Relaxed surfaces of In3LuO6 (Ia-3)

Miller indices refer to the conventional cell with roughly a = 10.2 Å. A slab's termination, or an adsorbate's site, needn't be the most stable one. Unless it was free, the lattice is the bulk crystal's, which may come from another functional.

A (111) slab (48 In, 16 Lu and 96 O atoms), relaxed in r2SCAN:
160
Lattice="14.4617 0 0 7.2309 12.5242 0 0 0 26.208" pbc="T T F"
O 5.503 3.054 7.654
O 9.066 3.239 7.654
O 7.124 6.232 7.654
O 7.515 0.045 8.024
O 3.513 5.994 8.024
O 10.665 6.485 8.024
O 14.631 6.36 8.1
O 12.654 9.198 8.1
O 16.101 9.491 8.1
O 10.64 0.04 8.177
O 1.945 3.29 8.177
O 9.108 9.194 8.177
Lu 7.231 4.175 8.373
In 12.635 7.089 8.481
In 16.466 7.398 8.481
In 14.283 10.561 8.481
In 5.788 1.211 8.645
In 10.519 4.407 8.645
In 5.385 6.907 8.645
In 9.081 1.375 8.732
In 3.881 3.972 8.732
Lu 14.562 4.255 8.702
In 8.73 7.177 8.732
Lu 10.865 10.31 8.702
Lu 17.957 10.484 8.702
In 12.359 0.88 8.988
In 1.813 1.381 8.988
O 14.106 2.005 8.999
In 7.52 10.264 8.988
O 20.134 11.214 8.999
O 9.145 11.83 8.999
O 12.519 4.887 9.257
O 18.432 8.398 9.257
O 12.435 11.763 9.257
O 3.898 1.795 9.522
O 10.958 2.479 9.522
O 6.836 8.251 9.522
O 7.295 2.296 9.731
O 5.572 5.058 9.731
O 8.826 5.17 9.731
O 16.114 7.315 10.574
O 12.74 7.436 10.574
O 14.532 10.297 10.574
O 14.798 4.265 10.812
O 10.756 10.101 10.812
O 17.831 10.683 10.812
O 9.223 0.745 11.032
O 3.265 4.164 11.032
O 9.205 7.615 11.032
O 12.607 0.741 11.142
O 1.569 1.236 11.142
O 7.516 10.547 11.142
In 12.873 5.352 11.392
In 17.853 8.472 11.392
In 12.66 11.225 11.392
In 14.196 2.24 11.466
In 19.886 11.174 11.466
In 9.304 11.635 11.466
Lu 14.462 8.349 11.623
Lu 3.632 2.113 11.657
Lu 10.816 2.089 11.657
Lu 7.245 8.322 11.657
In 7.523 1.979 11.796
In 5.183 5.02 11.796
In 8.986 5.526 11.796
In 16.29 5.488 11.806
In 11.069 8.197 11.806
In 16.026 11.364 11.806
O 5.62 2.874 12.168
O 9.163 3.43 12.168
O 12.529 3.419 12.244
O 6.909 6.22 12.168
O 19.698 9.141 12.244
O 11.158 12.488 12.244
O 11.109 6.032 12.354
O 18.145 6.605 12.354
O 14.131 12.411 12.354
O 14.401 6.364 12.646
O 16.212 9.289 12.646
O 12.773 9.395 12.646
O 14.523 1.986 13.562
O 8.92 11.479 13.562
O 19.943 11.584 13.562
O 10.779 1.745 13.854
O 3.353 2.317 13.854
O 7.561 8.462 13.854
O 7.552 2.129 14.04
O 5.299 4.919 14.04
O 16.394 4.93 13.964
O 8.842 5.476 14.04
O 10.534 8.385 13.964
O 16.456 11.733 13.964
In 3.392 0.152 14.402
In 5.475 2.824 14.412
In 12.634 2.862 14.402
In 9.279 3.33 14.412
In 6.939 6.371 14.412
In 5.667 9.51 14.402
Lu 0 0 14.585
Lu 7.217 0.027 14.551
Lu 10.83 6.236 14.551
Lu 3.646 6.261 14.551
In 14.728 6.11 14.742
In 12.389 9.239 14.742
In 16.268 9.7 14.742
In 16.051 2.998 14.816
In 9.033 9.649 14.816
In 18.302 12.401 14.816
O 12.893 7.114 15.066
O 16.316 7.608 15.066
O 14.176 10.326 15.066
O 5.257 0.735 15.176
O 11.197 4.185 15.176
O 5.239 7.604 15.176
O 14.125 4.085 15.396
O 18.323 10.19 15.396
O 10.937 10.773 15.396
O 1.722 0.913 15.634
O 12.81 1.035 15.634
O 7.161 10.576 15.634
O 5.636 3.18 16.477
O 8.89 3.291 16.477
O 7.167 6.053 16.477
O 7.625 0.099 16.686
O 3.504 5.871 16.686
O 10.563 6.554 16.686
O 16.405 3.463 16.951
O 9.258 9.11 16.951
O 17.722 12.476 16.951
O 14.817 6.345 17.209
In 12.649 6.969 17.22
In 16.564 7.47 17.22
O 12.548 9.044 17.209
O 16.02 9.66 17.209
In 14.173 10.61 17.22
In 5.732 1.172 17.476
Lu 14.361 4.095 17.506
In 10.581 4.378 17.476
In 5.38 6.974 17.476
Lu 18.197 10.39 17.506
Lu 10.827 10.564 17.506
In 9.076 1.443 17.563
In 3.942 3.943 17.563
In 8.674 7.139 17.563
In 12.457 0.952 17.727
In 1.826 1.26 17.727
In 7.409 10.312 17.727
Lu 7.231 4.175 17.835
O 12.516 5.059 18.031
O 18.284 8.31 18.031
O 12.585 11.679 18.031
O 14.293 1.99 18.108
O 20.054 11.383 18.108
O 9.039 11.676 18.108
O 3.797 1.864 18.184
O 10.949 2.356 18.184
O 6.947 8.304 18.184
O 7.337 2.118 18.554
O 5.396 5.111 18.554
O 8.959 5.296 18.554
